Relaxed structures: I-42d CuPN2(101) on F-43m SiC(110)

2 cells of CuPN2(101) on 3 of SiC(110), with [010] along [001]; the film is strained by +4.1% and −2.2% in the plane and −0.3% along its normal. The learned potential PET-MAD placed the film on the substrate, for up to three pairs of terminations. DFT then relaxed up to 6 Å on each side of the interface, with the rest of the substrate held and the rest of the film rigid, and the same atoms of each slab alone.

The interface (36 C, 20 Cu, 40 N, 20 P and 36 Si atoms), relaxed in r2SCAN+rVV10:
152
Lattice="0 4.3503 0 -9.2285 0 0 0 0 50.4" pbc="T T F"
C -6.155 1.129 6.642
C -3.079 1.129 6.642
C -0.002 1.129 6.642
Si -7.694 1.952 6.879
Si -4.618 1.952 6.879
Si -1.542 1.952 6.879
Si -6.154 0.003 8.111
Si -3.077 0.003 8.111
Si -0.001 0.003 8.111
C -7.692 3.291 8.148
C -4.616 3.291 8.148
C -1.54 3.291 8.148
C -6.154 1.085 9.693
C -3.078 1.085 9.693
C -0.002 1.085 9.693
Si -7.692 2.173 9.719
Si -4.616 2.173 9.719
Si -1.539 2.173 9.719
Si -6.153 0.003 11.233
Si -3.077 0.003 11.233
Si -0.001 0.003 11.233
C -7.692 3.267 11.237
C -4.616 3.267 11.237
C -1.54 3.267 11.237
C -6.152 1.088 12.772
C -3.076 1.088 12.772
C 0 1.088 12.772
Si -7.69 2.175 12.772
Si -4.614 2.175 12.772
Si -1.538 2.175 12.772
Si -6.152 0 14.31
Si -3.076 0 14.31
Si 0 0 14.31
C -7.69 3.263 14.31
C -4.614 3.263 14.31
C -1.538 3.263 14.31
C -6.152 1.088 15.848
C -3.076 1.088 15.848
C 0 1.088 15.848
Si -7.69 2.175 15.848
Si -4.614 2.175 15.848
Si -1.538 2.175 15.848
Si -6.152 0 17.386
Si -3.076 0 17.386
Si 0 0 17.386
C -7.69 3.263 17.386
C -4.614 3.263 17.386
C -1.538 3.263 17.386
C -6.14 1.09 18.92
C -0.003 1.091 18.907
Si -7.688 2.17 18.898
Si -4.604 2.176 18.949
Si -1.543 2.18 18.928
C -3.077 1.083 18.954
C -7.676 3.265 20.397
Si -6.133 4.338 20.441
Si -0.004 4.347 20.432
Si -3.07 0.009 20.519
C -4.599 3.265 20.53
C -1.548 3.259 20.461
C -9.222 1.105 21.938
Si -7.672 2.147 21.905
C -6.098 1.086 21.972
Si -1.538 2.202 22.041
C -3.102 1.113 22.122
Si -4.612 2.185 22.095
C -7.658 3.252 23.313
Si -9.201 4.291 23.398
C -1.538 3.358 23.462
Si -6.24 4.321 23.474
Si -3.016 0.008 23.656
C -4.6 3.274 23.886
Cu -7.239 1.856 24.676
N -9.075 0.909 24.829
Cu -1.403 2.164 25.006
N -3.168 1.094 25.431
P -4.424 2.339 25.601
N -7.773 3.349 26.036
P -8.936 0.101 26.188
N -5.849 1.619 26.206
N -1.183 3.712 26.511
P -2.63 0.072 26.791
N -3.872 3.314 26.843
P -7.215 2.261 27.045
N -8.418 1.152 27.357
Cu -5.403 0.154 27.724
Cu -0.949 2.196 27.836
N -2.424 0.823 28.275
N -6.804 3.01 28.421
Cu -3.829 2.282 28.704
Cu -8.384 4.308 28.969
N -5.388 1.142 29.602
N -0.809 3.325 29.598
P -2.043 0.082 29.752
P -6.616 2.225 29.832
N -8.066 1.525 30.253
N -3.451 3.7 30.253
P -4.875 0.068 30.738
P -0.261 2.243 30.738
N -1.502 1.157 30.914
N -6.116 3.332 30.914
Cu -7.743 0.056 31.693
Cu -3.129 2.231 31.693
N -4.585 0.818 32.179
N -9.2 2.993 32.179
Cu -1.463 0.039 32.667
Cu -6.077 2.214 32.667
N -7.707 1.165 33.456
N -3.093 3.34 33.456
P -4.34 0.067 33.626
P -8.955 2.243 33.626
N -1.163 1.525 34.089
N -5.777 3.7 34.089
P -7.201 0.068 34.574
P -2.586 2.243 34.574
N -3.827 1.157 34.75
N -8.441 3.332 34.75
Cu -0.84 0.056 35.529
Cu -5.454 2.231 35.529
N -6.911 0.818 36.015
N -2.296 2.993 36.015
Cu -3.788 0.039 36.503
Cu -8.402 2.214 36.503
N -0.804 1.165 37.292
N -5.418 3.34 37.292
P -6.666 0.067 37.462
P -2.051 2.243 37.462
N -3.488 1.525 37.925
N -8.102 3.7 37.925
P -0.295 0.074 38.427
P -4.909 2.249 38.428
N -6.155 1.158 38.59
N -1.54 3.333 38.595
Cu -3.18 0.069 39.362
Cu -7.773 2.225 39.358
N -9.207 0.835 39.835
N -4.602 2.999 39.843
Cu -6.075 0.028 40.358
Cu -1.448 2.221 40.409
N -3.034 1.125 41.031
N -7.673 3.305 41.042
P -8.932 0.047 41.306
P -4.244 2.218 41.313
N -5.69 1.465 41.736
N -1.108 3.681 41.71
P -7.144 2.242 42.274
P -2.485 0.097 42.387
N -8.407 1.169 42.378
N -3.747 3.307 42.398
Cu -5.454 4.173 42.979
N -6.783 2.887 43.68
Cu -7.81 0.058 43.825

The strained slab of I-42d CuPN2(101) alone (20 Cu, 40 N and 20 P atoms), relaxed in r2SCAN+rVV10:
80
Lattice="0 4.3503 0 -9.2285 0 0 0 0 33.6" pbc="T T F"
Cu -8.316 2.316 6.986
N -0.05 0.784 7.226
Cu -1.433 2.035 7.858
N -3.113 1.145 8.483
P -4.359 2.273 8.544
N -7.705 3.345 8.495
P -8.938 0.09 8.624
N -1.171 3.657 9.123
N -5.752 1.529 9.16
P -2.596 0.068 9.581
P -7.158 2.24 9.586
N -8.403 1.134 9.841
N -3.818 3.322 9.843
Cu -5.355 0.079 10.512
Cu -0.764 2.232 10.544
N -2.267 0.828 11.048
N -6.899 3.01 11.052
Cu -8.382 0.049 11.518
Cu -3.736 2.232 11.518
N -5.362 1.158 12.303
N -0.747 3.334 12.317
P -1.985 0.078 12.481
P -6.606 2.257 12.474
N -8.03 1.528 12.957
N -3.416 3.703 12.957
P -4.84 0.071 13.442
P -0.226 2.246 13.442
N -1.466 1.16 13.618
N -6.081 3.335 13.618
Cu -7.707 0.059 14.397
Cu -3.093 2.234 14.397
N -4.55 0.821 14.883
N -9.164 2.996 14.883
Cu -1.427 0.042 15.371
Cu -6.042 2.217 15.371
N -7.672 1.167 16.16
N -3.058 3.343 16.16
P -4.305 0.07 16.33
P -8.919 2.245 16.33
N -1.127 1.528 16.793
N -5.742 3.703 16.793
P -7.165 0.071 17.278
P -2.551 2.246 17.278
N -3.792 1.16 17.454
N -8.406 3.335 17.454
Cu -0.804 0.059 18.233
Cu -5.419 2.234 18.233
N -6.875 0.821 18.719
N -2.261 2.996 18.719
Cu -3.753 0.042 19.207
Cu -8.367 2.217 19.207
N -0.769 1.167 19.996
N -5.383 3.343 19.996
P -6.63 0.07 20.166
P -2.016 2.245 20.166
N -3.453 1.528 20.629
N -8.067 3.703 20.629
P -0.26 0.077 21.131
P -4.874 2.252 21.132
N -6.119 1.161 21.294
N -1.505 3.336 21.299
Cu -3.145 0.072 22.066
Cu -7.738 2.228 22.062
N -9.172 0.838 22.539
N -4.567 3.002 22.547
Cu -6.04 0.031 23.062
Cu -1.413 2.224 23.113
N -2.998 1.128 23.735
N -7.637 3.308 23.746
P -8.897 0.05 24.01
P -4.209 2.221 24.016
N -5.655 1.468 24.44
N -1.072 3.684 24.414
P -7.108 2.245 24.978
P -2.449 0.1 25.091
N -8.372 1.172 25.082
N -3.711 3.31 25.102
Cu -5.419 4.176 25.683
N -6.747 2.89 26.384
Cu -7.774 0.061 26.529
